Relaxed point defects in Cu3SbS4 (Pmn21)

Each is one defect in a periodic cell, named by the atoms that it adds and removes. Nearby atoms may have rearranged, and its site needn't be the most stable one. Unless it was free, the lattice is the bulk crystal's, which may come from another functional.

One Cu vacancy (Cu23S32Sb8), relaxed in r2SCAN:
63
Lattice="-7.5514 -6.5437 6.2655 7.5514 6.5437 6.2655 -30.2055 -13.0874 0" pbc="T T T"
S -24.452 -10.849 0.83
S -9.352 -4.302 0.831
Sb -30.205 -14.18 3.088
Cu -24.551 -10.903 3.115
Cu -18.881 -7.623 3.131
Sb -15.103 -7.641 3.127
Cu -13.206 -4.367 3.121
Cu -9.412 -4.402 3.118
Cu -3.78 -1.095 3.113
Cu 1.911 2.171 3.089
S -26.427 -11.993 3.833
S -11.324 -5.434 3.846
S 0 1.18 3.95
S -32.173 -15.322 3.967
S -24.616 -8.774 3.972
S -20.692 -8.774 3.972
S -17.077 -8.788 3.966
S -15.103 -5.363 3.963
S -9.522 -2.255 3.96
S -5.581 -2.255 3.96
Cu -16.987 -8.711 6.248
Cu -13.218 -8.711 6.248
Cu -15.103 -5.458 6.246
Cu -9.437 -2.203 6.25
Cu -5.666 -2.203 6.25
Cu 0 1.084 6.229
Cu -32.087 -15.258 6.251
Cu -28.324 -15.258 6.251
Sb -26.431 -11.998 6.268
Cu -22.654 -12.002 6.254
Cu -24.5 -8.709 6.26
Cu -20.808 -8.709 6.26
Sb -18.906 -5.427 6.287
Sb -11.299 -5.427 6.287
Sb -3.775 1.089 6.268
S -30.205 -14.182 6.959
S -22.654 -7.618 6.981
S -15.103 -7.642 6.963
S -7.551 -1.108 6.956
S -26.427 -14.268 7.108
S -24.458 -10.841 7.101
S -20.85 -10.841 7.101
S -18.883 -7.718 7.094
S -11.323 -7.718 7.094
S -13.305 -4.305 7.096
S -9.372 -4.313 7.093
S -5.731 -4.313 7.093
S -3.779 -1.18 7.108
S 1.801 2.242 7.096
Sb -30.205 -14.13 9.4
Cu -24.551 -10.911 9.386
Cu -18.874 -7.639 9.379
Sb -15.103 -7.637 9.401
Cu -13.206 -4.36 9.381
Cu -9.463 -4.373 9.354
Cu -3.774 -1.079 9.397
Cu 1.861 2.141 9.384
S -26.433 -11.977 10.112
S -11.33 -5.45 10.098
S -20.687 -8.778 10.233
S -15.103 -5.359 10.235
S -5.577 -2.245 10.232
S 0 1.153 10.26
